Relaxed crystal structures

YbPd3 (Pm-3m), relaxed in r2SCAN:
{"group": "Pm-3m", "cell": {"a": 4.076}, "sites": [["Yb", "1a", 0, 0, 0], ["Pd", "3c", 0, 0.5, 0.5]]}
